Relaxed structures: Fm-3m NaF(100) on P-3m1 MgO2H2(0001)

5 cells of NaF(100) on 6 of MgO2H2(0001), with [011] along [11-20]; the film is strained by +0.9% and −2.9% in the plane and +0.6% along its normal. The learned potential PET-MAD placed the film on the substrate, for up to three pairs of terminations. DFT then relaxed up to 6 Å on each side of the interface, with the rest of the substrate held and the rest of the film rigid, and the same atoms of each slab alone.

The interface (40 F, 48 H, 24 Mg, 40 Na and 48 O atoms), relaxed in r2SCAN+rVV10:
200
Lattice="3.1197 0 0 0 16.2106 0 0 0 50.4" pbc="T T F"
H 1.571 0.891 7.478
H 0.011 3.593 7.478
H 1.571 6.295 7.478
H 0.011 8.996 7.478
H 1.571 11.698 7.478
H 0.011 14.4 7.478
O 1.565 0.896 8.433
O 0.005 3.598 8.433
O 1.565 6.3 8.433
O 0.005 9.002 8.433
O 1.565 11.704 8.433
O 0.005 14.405 8.433
Mg 1.564 2.698 9.457
Mg 0.005 5.399 9.457
Mg 1.564 8.101 9.457
Mg 0.005 10.803 9.457
Mg 1.564 13.505 9.457
Mg 0.005 16.206 9.457
O 0.007 1.796 10.503
O 1.567 4.498 10.503
O 0.007 7.2 10.503
O 1.567 9.902 10.503
O 0.007 12.603 10.503
O 1.567 15.305 10.503
H 0.002 1.798 11.462
H 1.562 4.5 11.462
H 0.002 7.202 11.462
H 1.562 9.903 11.462
H 0.002 12.605 11.462
H 1.562 15.307 11.462
H 1.56 0.901 12.083
H 0 3.602 12.083
H 1.56 6.304 12.083
H 0 9.006 12.083
H 1.56 11.708 12.083
H 0 14.409 12.083
O 1.56 0.901 13.048
O 0 3.602 13.048
O 1.56 6.304 13.048
O 0 9.006 13.048
O 1.56 11.708 13.048
O 0 14.409 13.048
Mg 0 0 14.085
Mg 1.56 2.702 14.085
Mg 0 5.404 14.085
Mg 1.56 8.105 14.085
Mg 0 10.807 14.085
Mg 1.56 13.509 14.085
O 0 1.801 15.123
O 1.56 4.503 15.123
O 0 7.205 15.123
O 1.56 9.906 15.123
O 0 12.608 15.123
O 1.56 15.31 15.123
H 0 1.801 16.088
H 1.56 4.503 16.088
H 0 7.205 16.088
H 1.56 9.906 16.088
H 0 12.608 16.088
H 1.56 15.31 16.088
H 1.56 0.901 16.657
H 0 3.602 16.657
H 1.56 6.304 16.657
H 0 9.006 16.657
H 1.56 11.708 16.657
H 0 14.409 16.657
O 1.56 0.901 17.621
O 0 3.602 17.621
O 1.56 6.304 17.621
O 0 9.006 17.621
O 1.56 11.708 17.621
O 0 14.409 17.621
Mg 0 0 18.659
Mg 1.56 2.702 18.659
Mg 0 5.404 18.659
Mg 1.56 8.105 18.659
Mg 0 10.807 18.659
Mg 1.56 13.509 18.659
O 0 1.801 19.697
O 1.56 4.503 19.697
O 0 7.205 19.697
O 1.56 9.906 19.697
O 0 12.608 19.697
O 1.56 15.31 19.697
H 3.083 1.826 20.657
H 1.592 4.519 20.657
H 3.087 7.206 20.658
H 1.588 9.89 20.658
H 3.085 12.574 20.657
H 1.586 15.321 20.657
H 1.514 0.965 21.181
H 0.04 3.618 21.292
H 1.511 6.294 21.322
H 0.036 9.001 21.322
H 1.509 11.693 21.32
H 0.037 14.354 21.251
O 1.549 0.927 22.141
O 0.007 14.406 22.211
O 3.119 3.594 22.251
O 1.545 6.284 22.282
O 0.004 9.004 22.282
O 1.538 11.716 22.28
Mg 0.002 0.011 23.134
Mg 1.544 2.697 23.263
Mg 3.117 5.393 23.329
Mg 1.556 8.1 23.335
Mg 3.104 10.811 23.337
Mg 1.556 13.521 23.29
O 3.08 1.757 24.303
O 1.54 15.371 24.272
O 1.572 4.463 24.37
O 3.115 7.186 24.363
O 1.537 9.904 24.364
O 0.006 12.645 24.365
H 2.771 1.349 25.12
H 1.828 15.783 25.093
H 1.898 4.141 25.222
H 2.812 12.965 25.224
H 2.789 7.073 25.267
H 1.851 10.011 25.273
F 2.315 0.451 26.742
Na 0.79 2.138 26.823
Na 0.757 5.35 26.811
Na 0.758 8.552 26.817
Na 0.78 11.755 26.804
Na 0.725 14.973 26.804
F 2.336 3.717 26.906
F 2.308 6.944 26.935
F 2.339 10.162 26.933
F 2.309 13.39 26.891
Na 2.318 0.447 29.119
F 0.761 2.061 29.112
F 0.757 15.046 29.104
Na 2.321 3.706 29.165
F 0.76 5.313 29.157
Na 2.32 6.939 29.18
F 0.76 8.555 29.164
Na 2.32 10.171 29.178
F 0.76 11.796 29.151
Na 2.318 13.403 29.155
F 2.318 0.448 31.425
Na 0.758 2.066 31.44
F 2.318 3.683 31.446
F 2.318 13.425 31.442
Na 0.758 15.041 31.437
Na 0.759 5.313 31.453
F 2.318 6.931 31.461
Na 0.759 8.555 31.456
F 2.318 10.179 31.46
Na 0.758 11.797 31.451
Na 2.318 0.449 33.745
F 0.758 2.07 33.745
Na 2.318 3.691 33.745
F 0.758 5.312 33.745
Na 2.318 6.933 33.745
F 0.758 8.554 33.745
Na 2.318 10.175 33.745
F 0.758 11.796 33.745
Na 2.318 13.418 33.745
F 0.758 15.039 33.745
F 2.318 0.449 36.031
Na 0.758 2.07 36.031
F 2.318 3.691 36.031
Na 0.758 5.312 36.031
F 2.318 6.933 36.031
Na 0.758 8.554 36.031
F 2.318 10.175 36.031
Na 0.758 11.796 36.031
F 2.318 13.418 36.031
Na 0.758 15.039 36.031
Na 2.318 0.449 38.317
F 0.758 2.07 38.317
Na 2.318 3.691 38.317
F 0.758 5.312 38.317
Na 2.318 6.933 38.317
F 0.758 8.554 38.317
Na 2.318 10.175 38.317
F 0.758 11.796 38.317
Na 2.318 13.418 38.317
F 0.758 15.039 38.317
F 2.326 0.452 40.612
Na 0.764 2.073 40.619
F 2.326 3.694 40.612
Na 0.764 5.315 40.619
F 2.326 6.936 40.612
Na 0.764 8.557 40.619
F 2.326 10.179 40.612
Na 0.764 11.799 40.619
F 2.326 13.421 40.612
Na 0.764 15.041 40.619
Na 2.319 0.446 42.9
F 0.76 2.068 42.938
Na 2.319 3.688 42.9
F 0.76 5.31 42.938
Na 2.319 6.93 42.9
F 0.76 8.552 42.938
Na 2.319 10.172 42.9
F 0.76 11.794 42.938
Na 2.319 13.415 42.9
F 0.76 15.037 42.938

The strained slab of Fm-3m NaF(100) alone (40 F and 40 Na atoms), relaxed in r2SCAN+rVV10:
80
Lattice="3.1197 0 0 0 16.2106 0 0 0 30.24" pbc="T T F"
F 2.313 0.449 7.082
Na 0.753 2.07 7.097
F 2.312 3.691 7.08
Na 0.752 5.311 7.097
F 2.313 6.933 7.082
Na 0.754 8.554 7.099
F 2.314 10.175 7.082
Na 0.753 11.795 7.098
F 2.313 13.418 7.081
Na 0.754 15.039 7.097
Na 2.311 0.448 9.387
F 0.751 2.07 9.39
Na 2.311 3.691 9.385
F 0.751 5.312 9.389
Na 2.312 6.933 9.386
F 0.753 8.555 9.39
Na 2.314 10.175 9.388
F 0.754 11.797 9.39
Na 2.313 13.419 9.385
F 0.752 15.039 9.39
F 2.309 0.449 11.688
Na 0.749 2.07 11.687
F 2.31 3.691 11.687
Na 0.749 5.311 11.687
F 2.31 6.933 11.687
Na 0.749 8.554 11.688
F 2.31 10.175 11.688
Na 0.75 11.796 11.688
F 2.31 13.417 11.687
Na 0.749 15.037 11.689
Na 2.308 0.45 13.985
F 0.748 2.07 13.985
Na 2.308 3.692 13.985
F 0.748 5.313 13.985
Na 2.308 6.934 13.985
F 0.748 8.555 13.985
Na 2.308 10.176 13.985
F 0.748 11.797 13.985
Na 2.308 13.418 13.985
F 0.748 15.039 13.985
F 2.308 0.45 16.271
Na 0.748 2.07 16.271
F 2.308 3.692 16.271
Na 0.748 5.313 16.271
F 2.308 6.934 16.271
Na 0.748 8.555 16.271
F 2.308 10.176 16.271
Na 0.748 11.797 16.271
F 2.308 13.418 16.271
Na 0.748 15.039 16.271
Na 2.308 0.45 18.557
F 0.748 2.07 18.557
Na 2.308 3.692 18.557
F 0.748 5.313 18.557
Na 2.308 6.934 18.557
F 0.748 8.555 18.557
Na 2.308 10.176 18.557
F 0.748 11.797 18.557
Na 2.308 13.418 18.557
F 0.748 15.039 18.557
F 2.316 0.453 20.852
Na 0.755 2.073 20.859
F 2.316 3.695 20.852
Na 0.755 5.315 20.859
F 2.316 6.937 20.852
Na 0.755 8.558 20.859
F 2.316 10.179 20.852
Na 0.755 11.8 20.859
F 2.316 13.421 20.852
Na 0.755 15.042 20.859
Na 2.309 0.447 23.139
Na 2.309 3.689 23.139
Na 2.309 6.931 23.139
Na 2.309 10.173 23.139
Na 2.309 13.415 23.139
F 0.75 2.068 23.178
F 0.75 5.311 23.178
F 0.75 8.553 23.178
F 0.75 11.795 23.178
F 0.75 15.037 23.178
